Relaxed structures from a DFT study of interstitial Cu at the 30° Shockley partial in Ge (Fd-3m)

They can include metastable forms and reference structures, such as a clean host or a free molecule. Learned potentials proposed many of the starting structures, and made any amorphous part.

The defect in the perfect supercell (CuGe576), relaxed in r2SCAN:
577
Lattice="20.8635 -19.6703 0 20.8635 19.6703 0 0 0 16.0607" pbc="T T T"
Ge 20.862 -19.667 0
Ge 20.863 -17.207 -0.001
Ge 23.18 -16.391 0
Ge 16.229 -13.924 0
Ge 23.18 -13.932 0
Ge 18.546 -13.108 0
Ge 25.496 -13.114 0.001
Ge 25.488 -10.654 0.006
Ge 11.591 -10.65 -0.001
Ge 18.546 -10.65 -0.001
Ge 13.909 -9.832 -0.001
Ge 20.863 -9.833 0
Ge 27.799 -9.835 0.006
Ge 13.91 -7.373 -0.001
Ge 20.866 -7.375 -0.001
Ge 27.817 -7.371 0.002
Ge 9.271 -6.555 -0.001
Ge 16.228 -6.556 -0.001
Ge 23.183 -6.556 -0.001
Ge 30.131 -6.548 0.007
Ge 9.272 -4.096 -0.001
Ge 16.23 -4.097 -0.001
Ge 23.187 -4.096 -0.001
Ge 30.159 -4.082 0.001
Ge 4.633 -3.279 -0.001
Ge 11.59 -3.279 -0.001
Ge 18.548 -3.28 -0.001
Ge 25.505 -3.278 -0.001
Ge 4.633 -0.821 -0.001
Ge 11.591 -0.82 -0.001
Ge 18.549 -0.821 -0.002
Ge 25.504 -0.819 -0.001
Ge 32.445 -0.781 0.016
Ge 6.951 -0.004 0
Ge 13.909 -0.003 -0.001
Ge 20.866 0 -0.001
Ge 6.95 2.454 -0.001
Ge 13.91 2.457 -0.001
Ge 20.866 2.459 -0.002
Ge 27.819 2.462 -0.001
Ge 34.774 2.472 0.001
Ge 9.269 3.27 0
Ge 16.23 3.27 0.001
Ge 23.183 3.28 -0.001
Ge 30.135 3.288 0
Ge 37.092 3.288 0
Ge 9.267 5.728 -0.002
Ge 16.231 5.728 0.003
Ge 23.182 5.739 -0.002
Ge 30.135 5.746 -0.001
Ge 11.587 6.541 0.005
Ge 18.546 6.556 0.001
Ge 25.499 6.559 -0.001
Ge 32.454 6.561 -0.001
Ge 11.589 9 0.004
Ge 18.548 9.017 0.002
Ge 20.865 9.837 0.001
Ge 27.817 9.839 -0.001
Ge 27.817 12.298 -0.002
Ge 16.231 13.123 -0.001
Ge 23.179 13.115 -0.001
Ge 13.958 9.823 0.081
Ge 19.702 -16.39 2.007
Ge 19.703 -13.931 2.007
Ge 26.658 -13.934 2.007
Ge 15.068 -13.108 2.008
Ge 22.02 -13.113 2.008
Ge 22.016 -10.654 2.01
Ge 28.972 -10.655 2.007
Ge 15.068 -10.649 2.007
Ge 10.431 -9.832 2.006
Ge 17.386 -9.832 2.007
Ge 24.331 -9.834 2.013
Ge 10.432 -7.373 2.006
Ge 17.388 -7.374 2.006
Ge 24.338 -7.374 2.01
Ge 31.298 -7.38 2.004
Ge 12.749 -6.556 2.006
Ge 19.706 -6.557 2.006
Ge 26.655 -6.557 2.009
Ge 33.611 -6.548 2.009
Ge 5.794 -4.096 2.006
Ge 12.751 -4.096 2.006
Ge 19.709 -4.099 2.005
Ge 26.665 -4.096 2.006
Ge 33.6 -4.081 1.989
Ge 8.112 -3.279 2.007
Ge 15.069 -3.279 2.006
Ge 22.026 -3.278 2.006
Ge 28.983 -3.274 2.003
Ge 35.926 -3.28 2
Ge 1.158 -0.817 2.006
Ge 8.113 -0.82 2.007
Ge 15.07 -0.821 2.006
Ge 22.026 -0.819 2.006
Ge 28.979 -0.813 2.009
Ge 35.928 -0.817 2.003
Ge 3.475 0.001 2.007
Ge 10.431 -0.003 2.008
Ge 17.389 -0.005 2.007
Ge 24.344 0.001 2.006
Ge 31.289 0.028 2.017
Ge 38.246 0.002 2.005
Ge 3.476 2.459 2.007
Ge 10.432 2.456 2.007
Ge 17.39 2.453 2.008
Ge 24.343 2.46 2.006
Ge 31.29 2.482 2.015
Ge 38.248 2.462 2.006
Ge 5.794 3.277 2.007
Ge 12.752 3.27 2.009
Ge 19.706 3.277 2.007
Ge 26.66 3.281 2.006
Ge 33.612 3.288 2.009
Ge 12.754 5.728 2.011
Ge 19.707 5.737 2.007
Ge 26.659 5.74 2.006
Ge 33.613 5.746 2.008
Ge 15.082 6.521 2.027
Ge 8.111 6.556 2.006
Ge 22.024 6.558 2.007
Ge 28.976 6.563 2.007
Ge 22.026 9.018 2.007
Ge 28.977 9.021 2.006
Ge 10.429 9.826 2.009
Ge 17.402 9.836 2.018
Ge 24.342 9.838 2.007
Ge 17.388 12.301 2.005
Ge 24.34 12.297 2.006
Ge 19.706 13.114 2.01
Ge 26.657 13.116 2.006
Ge 19.701 15.576 2.003
Ge 22.018 16.393 2.007
Ge 15.107 8.968 2.064
Ge 20.861 -19.669 4.014
Ge 20.862 -17.21 4.014
Ge 23.18 -16.391 4.015
Ge 16.226 -13.93 4.015
Ge 23.181 -13.932 4.015
Ge 18.543 -13.111 4.015
Ge 25.499 -13.113 4.015
Ge 18.542 -10.652 4.015
Ge 25.498 -10.653 4.016
Ge 11.59 -10.649 4.014
Ge 13.908 -9.832 4.014
Ge 20.858 -9.834 4.017
Ge 27.816 -9.834 4.015
Ge 13.909 -7.373 4.014
Ge 20.862 -7.375 4.016
Ge 27.82 -7.374 4.013
Ge 9.272 -6.555 4.014
Ge 16.227 -6.556 4.014
Ge 23.179 -6.555 4.017
Ge 30.14 -6.558 4.011
Ge 9.273 -4.096 4.014
Ge 16.23 -4.098 4.013
Ge 23.185 -4.096 4.014
Ge 30.139 -4.095 4.011
Ge 37.086 -4.093 4.01
Ge 4.635 -3.276 4.015
Ge 11.59 -3.279 4.015
Ge 18.549 -3.283 4.013
Ge 25.503 -3.278 4.014
Ge 32.456 -3.273 4.01
Ge 4.636 -0.817 4.014
Ge 11.592 -0.82 4.015
Ge 18.551 -0.826 4.012
Ge 25.501 -0.818 4.015
Ge 32.451 -0.811 4.014
Ge 39.406 -0.817 4.013
Ge 6.954 0.001 4.015
Ge 13.911 -0.005 4.015
Ge 20.866 -0.001 4.014
Ge 27.818 0.003 4.016
Ge 34.771 0.002 4.012
Ge 6.955 2.46 4.014
Ge 13.913 2.453 4.016
Ge 20.867 2.458 4.013
Ge 27.818 2.463 4.015
Ge 34.771 2.463 4.014
Ge 9.273 3.279 4.015
Ge 16.235 3.259 4.023
Ge 23.184 3.279 4.013
Ge 30.131 3.294 4.02
Ge 37.088 3.281 4.014
Ge 9.274 5.739 4.013
Ge 16.239 5.713 4.028
Ge 23.184 5.738 4.013
Ge 30.133 5.75 4.017
Ge 11.593 6.555 4.015
Ge 18.55 6.556 4.016
Ge 25.5 6.56 4.013
Ge 32.452 6.563 4.016
Ge 11.595 9.016 4.015
Ge 18.56 9.018 4.02
Ge 25.503 9.019 4.012
Ge 13.914 9.836 4.022
Ge 20.874 9.837 4.019
Ge 27.819 9.841 4.013
Ge 13.907 12.301 4.011
Ge 20.868 12.298 4.016
Ge 27.818 12.299 4.013
Ge 16.226 13.116 4.013
Ge 23.184 13.117 4.016
Ge 23.18 15.575 4.013
Ge 18.541 16.393 4.013
Ge 19.702 -16.39 6.022
Ge 19.703 -13.931 6.022
Ge 26.66 -13.931 6.022
Ge 15.066 -13.11 6.022
Ge 22.021 -13.112 6.022
Ge 15.066 -10.651 6.022
Ge 22.02 -10.653 6.022
Ge 28.979 -10.652 6.022
Ge 10.431 -9.83 6.022
Ge 17.382 -9.833 6.022
Ge 24.337 -9.834 6.022
Ge 10.432 -7.372 6.021
Ge 17.385 -7.374 6.022
Ge 24.342 -7.375 6.022
Ge 31.297 -7.373 6.022
Ge 12.749 -6.555 6.022
Ge 19.702 -6.557 6.022
Ge 26.661 -6.556 6.022
Ge 33.617 -6.557 6.022
Ge 5.795 -4.094 6.021
Ge 12.751 -4.097 6.021
Ge 19.707 -4.098 6.021
Ge 26.662 -4.096 6.022
Ge 33.61 -4.094 6.021
Ge 8.113 -3.277 6.022
Ge 15.069 -3.282 6.022
Ge 22.025 -3.278 6.022
Ge 28.981 -3.28 6.022
Ge 35.929 -3.278 6.022
Ge 1.157 -0.817 6.021
Ge 8.114 -0.818 6.022
Ge 15.072 -0.824 6.021
Ge 22.025 -0.819 6.021
Ge 28.978 -0.818 6.021
Ge 35.928 -0.817 6.021
Ge 3.475 0.002 6.022
Ge 10.432 0 6.022
Ge 17.393 -0.016 6.022
Ge 24.342 0.001 6.022
Ge 31.294 0.007 6.022
Ge 38.246 0.001 6.022
Ge 17.398 2.438 6.022
Ge 3.477 2.461 6.022
Ge 10.433 2.459 6.022
Ge 24.342 2.461 6.021
Ge 31.293 2.467 6.021
Ge 38.248 2.461 6.021
Ge 5.795 3.28 6.022
Ge 12.752 3.275 6.022
Ge 19.709 3.276 6.022
Ge 26.658 3.283 6.022
Ge 33.611 3.282 6.022
Ge 12.753 5.735 6.022
Ge 19.711 5.736 6.021
Ge 26.658 5.742 6.021
Ge 33.612 5.742 6.022
Ge 8.114 6.558 6.022
Ge 15.071 6.553 6.022
Ge 22.027 6.557 6.022
Ge 28.973 6.57 6.022
Ge 15.069 9.017 6.022
Ge 22.036 9.017 6.021
Ge 28.976 9.026 6.021
Ge 10.435 9.836 6.022
Ge 17.389 9.837 6.022
Ge 24.349 9.838 6.022
Ge 17.385 12.298 6.021
Ge 24.345 12.297 6.021
Ge 19.704 13.116 6.022
Ge 26.661 13.117 6.022
Ge 19.701 15.576 6.021
Ge 22.02 16.394 6.022
Ge 20.861 -19.669 8.029
Ge 20.862 -17.209 8.029
Ge 23.18 -16.39 8.029
Ge 16.226 -13.929 8.029
Ge 23.181 -13.932 8.029
Ge 18.543 -13.111 8.029
Ge 25.499 -13.112 8.03
Ge 18.542 -10.652 8.028
Ge 25.498 -10.653 8.028
Ge 11.59 -10.649 8.029
Ge 13.908 -9.831 8.03
Ge 20.859 -9.834 8.028
Ge 27.816 -9.834 8.029
Ge 13.909 -7.373 8.029
Ge 20.862 -7.375 8.028
Ge 27.82 -7.374 8.03
Ge 9.272 -6.554 8.03
Ge 16.227 -6.556 8.03
Ge 23.179 -6.555 8.028
Ge 30.139 -6.558 8.034
Ge 9.273 -4.096 8.029
Ge 16.23 -4.097 8.03
Ge 23.185 -4.096 8.029
Ge 30.139 -4.095 8.032
Ge 37.086 -4.093 8.033
Ge 4.635 -3.276 8.029
Ge 11.591 -3.279 8.029
Ge 18.549 -3.283 8.031
Ge 25.503 -3.278 8.031
Ge 32.457 -3.273 8.034
Ge 4.636 -0.817 8.029
Ge 11.592 -0.82 8.029
Ge 18.551 -0.826 8.031
Ge 25.502 -0.818 8.028
Ge 32.451 -0.811 8.028
Ge 39.406 -0.817 8.03
Ge 6.954 0.001 8.029
Ge 13.911 -0.005 8.028
Ge 20.866 -0.001 8.03
Ge 27.818 0.004 8.028
Ge 34.771 0.003 8.031
Ge 6.955 2.46 8.029
Ge 13.913 2.453 8.027
Ge 20.867 2.458 8.029
Ge 27.818 2.464 8.027
Ge 34.771 2.463 8.029
Ge 9.273 3.279 8.03
Ge 16.235 3.26 8.021
Ge 23.184 3.279 8.03
Ge 30.131 3.295 8.024
Ge 37.088 3.281 8.029
Ge 9.274 5.739 8.03
Ge 16.239 5.715 8.016
Ge 23.184 5.738 8.03
Ge 30.133 5.751 8.026
Ge 11.593 6.556 8.029
Ge 18.55 6.556 8.027
Ge 25.501 6.56 8.03
Ge 32.452 6.563 8.028
Ge 11.594 9.016 8.028
Ge 18.56 9.018 8.023
Ge 25.504 9.019 8.03
Ge 13.913 9.836 8.022
Ge 20.874 9.838 8.024
Ge 27.819 9.841 8.031
Ge 13.907 12.301 8.032
Ge 20.868 12.298 8.027
Ge 27.818 12.299 8.03
Ge 16.226 13.116 8.031
Ge 23.184 13.117 8.028
Ge 23.18 15.576 8.029
Ge 18.541 16.393 8.03
Ge 19.702 -16.389 10.037
Ge 19.703 -13.93 10.036
Ge 26.658 -13.933 10.037
Ge 15.068 -13.107 10.036
Ge 22.02 -13.112 10.036
Ge 22.017 -10.653 10.034
Ge 28.972 -10.654 10.037
Ge 15.068 -10.649 10.036
Ge 10.431 -9.832 10.038
Ge 17.386 -9.832 10.037
Ge 24.331 -9.834 10.032
Ge 10.432 -7.373 10.037
Ge 17.388 -7.373 10.037
Ge 24.338 -7.374 10.034
Ge 31.298 -7.379 10.041
Ge 12.749 -6.555 10.038
Ge 19.706 -6.557 10.038
Ge 26.655 -6.557 10.037
Ge 33.611 -6.547 10.035
Ge 5.794 -4.095 10.037
Ge 12.751 -4.096 10.037
Ge 19.709 -4.099 10.038
Ge 26.666 -4.096 10.037
Ge 8.112 -3.278 10.037
Ge 15.069 -3.279 10.037
Ge 22.026 -3.278 10.038
Ge 28.984 -3.273 10.042
Ge 35.926 -3.279 10.044
Ge 1.158 -0.817 10.036
Ge 8.113 -0.82 10.036
Ge 15.07 -0.82 10.037
Ge 22.026 -0.819 10.037
Ge 28.979 -0.812 10.034
Ge 35.928 -0.817 10.04
Ge 3.475 0.001 10.036
Ge 10.431 -0.002 10.036
Ge 17.389 -0.005 10.037
Ge 24.344 0.001 10.038
Ge 31.289 0.03 10.026
Ge 38.246 0.003 10.038
Ge 3.476 2.46 10.036
Ge 10.432 2.456 10.036
Ge 17.391 2.453 10.035
Ge 24.343 2.46 10.037
Ge 31.29 2.482 10.028
Ge 38.248 2.463 10.036
Ge 5.794 3.278 10.037
Ge 12.752 3.27 10.034
Ge 19.707 3.278 10.036
Ge 26.66 3.281 10.037
Ge 33.612 3.288 10.035
Ge 12.754 5.728 10.032
Ge 19.707 5.737 10.036
Ge 26.66 5.74 10.037
Ge 33.613 5.746 10.035
Ge 15.081 6.523 10.018
Ge 8.111 6.556 10.038
Ge 22.024 6.559 10.037
Ge 28.976 6.563 10.037
Ge 15.106 8.971 9.982
Ge 22.026 9.018 10.036
Ge 28.977 9.022 10.037
Ge 10.429 9.826 10.035
Ge 17.402 9.836 10.025
Ge 24.342 9.838 10.037
Ge 17.388 12.301 10.038
Ge 24.34 12.297 10.037
Ge 19.706 13.115 10.034
Ge 26.657 13.117 10.037
Ge 19.701 15.576 10.039
Ge 22.019 16.394 10.037
Ge 33.6 -4.08 10.053
Ge 20.863 -19.666 12.044
Ge 20.863 -17.207 12.044
Ge 23.18 -16.391 12.044
Ge 16.229 -13.924 12.043
Ge 23.18 -13.932 12.043
Ge 18.546 -13.108 12.044
Ge 25.496 -13.114 12.044
Ge 25.488 -10.653 12.038
Ge 11.591 -10.65 12.045
Ge 18.546 -10.649 12.044
Ge 13.909 -9.832 12.045
Ge 20.863 -9.833 12.045
Ge 27.799 -9.835 12.039
Ge 13.91 -7.373 12.044
Ge 20.866 -7.374 12.045
Ge 27.817 -7.371 12.041
Ge 9.271 -6.555 12.045
Ge 16.228 -6.556 12.045
Ge 23.183 -6.555 12.045
Ge 30.132 -6.548 12.04
Ge 9.272 -4.096 12.044
Ge 16.23 -4.097 12.044
Ge 23.187 -4.096 12.044
Ge 30.159 -4.082 12.042
Ge 4.633 -3.279 12.044
Ge 11.59 -3.279 12.045
Ge 18.548 -3.28 12.045
Ge 25.505 -3.278 12.046
Ge 4.633 -0.821 12.044
Ge 11.591 -0.819 12.044
Ge 18.549 -0.821 12.044
Ge 25.505 -0.818 12.044
Ge 32.445 -0.78 12.026
Ge 39.409 -0.811 12.046
Ge 6.951 -0.004 12.044
Ge 13.909 -0.002 12.045
Ge 20.866 0 12.045
Ge 27.822 0.002 12.046
Ge 34.771 0.015 12.045
Ge 6.95 2.454 12.044
Ge 13.91 2.457 12.044
Ge 20.866 2.46 12.044
Ge 27.82 2.462 12.044
Ge 34.774 2.472 12.041
Ge 9.268 3.27 12.044
Ge 16.23 3.27 12.043
Ge 23.183 3.28 12.045
Ge 30.135 3.288 12.044
Ge 37.092 3.288 12.044
Ge 9.266 5.728 12.045
Ge 16.232 5.728 12.04
Ge 23.182 5.739 12.044
Ge 30.135 5.746 12.044
Ge 11.587 6.54 12.039
Ge 18.546 6.557 12.043
Ge 25.5 6.56 12.045
Ge 32.454 6.561 12.045
Ge 11.588 8.999 12.039
Ge 18.548 9.017 12.041
Ge 25.5 9.019 12.044
Ge 13.955 9.825 11.967
Ge 20.864 9.837 12.043
Ge 27.817 9.839 12.045
Ge 20.861 12.297 12.044
Ge 27.817 12.298 12.044
Ge 16.231 13.123 12.045
Ge 23.179 13.115 12.045
Ge 23.178 15.574 12.044
Ge 18.537 16.398 12.046
Ge 37.081 -4.08 12.063
Ge 32.466 -3.223 12.065
Ge 13.902 12.371 12.058
Ge 33.617 -4.04 14.05
Ge 19.712 -16.377 14.052
Ge 26.639 -13.956 14.052
Ge 19.709 -13.921 14.052
Ge 15.068 -13.109 14.052
Ge 22.026 -13.107 14.053
Ge 28.903 -10.702 14.053
Ge 15.069 -10.65 14.052
Ge 22.024 -10.649 14.052
Ge 10.431 -9.832 14.052
Ge 17.386 -9.832 14.052
Ge 24.34 -9.832 14.053
Ge 31.197 -9.847 14.053
Ge 10.432 -7.373 14.052
Ge 17.388 -7.373 14.052
Ge 24.344 -7.373 14.052
Ge 31.3 -7.306 14.053
Ge 12.749 -6.555 14.052
Ge 19.706 -6.556 14.053
Ge 26.662 -6.555 14.053
Cu 33.597 -6.29 14.057
Ge 5.793 -4.096 14.052
Ge 12.751 -4.096 14.052
Ge 19.708 -4.097 14.052
Ge 26.668 -4.095 14.052
Ge 8.111 -3.279 14.052
Ge 15.069 -3.279 14.052
Ge 22.026 -3.278 14.052
Ge 28.988 -3.28 14.053
Ge 35.908 -3.221 14.052
Ge 1.153 -0.823 14.052
Ge 8.112 -0.82 14.052
Ge 15.07 -0.82 14.052
Ge 22.026 -0.819 14.052
Ge 28.983 -0.818 14.052
Ge 35.953 -0.778 14.051
Ge 3.469 -0.007 14.052
Ge 10.43 -0.002 14.052
Ge 17.389 -0.003 14.052
Ge 24.344 0.001 14.052
Ge 31.297 0.014 14.052
Ge 38.262 0.031 14.052
Ge 3.467 2.449 14.052
Ge 10.431 2.457 14.052
Ge 17.389 2.455 14.052
Ge 24.343 2.46 14.052
Ge 31.293 2.471 14.052
Ge 38.261 2.483 14.052
Ge 5.782 3.261 14.053
Ge 12.749 3.276 14.052
Ge 19.706 3.279 14.052
Ge 26.66 3.281 14.052
Ge 33.613 3.284 14.052
Ge 12.751 5.734 14.052
Ge 19.704 5.739 14.052
Ge 26.659 5.74 14.052
Ge 33.614 5.744 14.052
Ge 8.086 6.521 14.053
Ge 15.076 6.54 14.052
Ge 22.022 6.559 14.052
Ge 28.976 6.563 14.052
Ge 15.075 8.999 14.053
Ge 22.022 9.018 14.052
Ge 28.976 9.021 14.052
Ge 17.389 9.827 14.052
Ge 24.34 9.837 14.052
Ge 12.747 11.157 14.052
Ge 17.381 12.291 14.052
Ge 24.339 12.296 14.052
Ge 19.697 13.113 14.052
Ge 26.657 13.115 14.052
Ge 19.697 15.574 14.051
Ge 22.015 16.389 14.052
Ge 37.081 -4.081 16.04
Ge 32.467 -3.225 16.039
Ge 13.903 12.366 16.048
Ge 39.409 -0.812 16.058
Ge 27.822 0.002 16.059
Ge 34.771 0.015 16.059
Ge 25.5 9.019 16.059
Ge 20.861 12.297 16.059
Ge 23.178 15.574 16.059
Ge 18.537 16.398 16.058
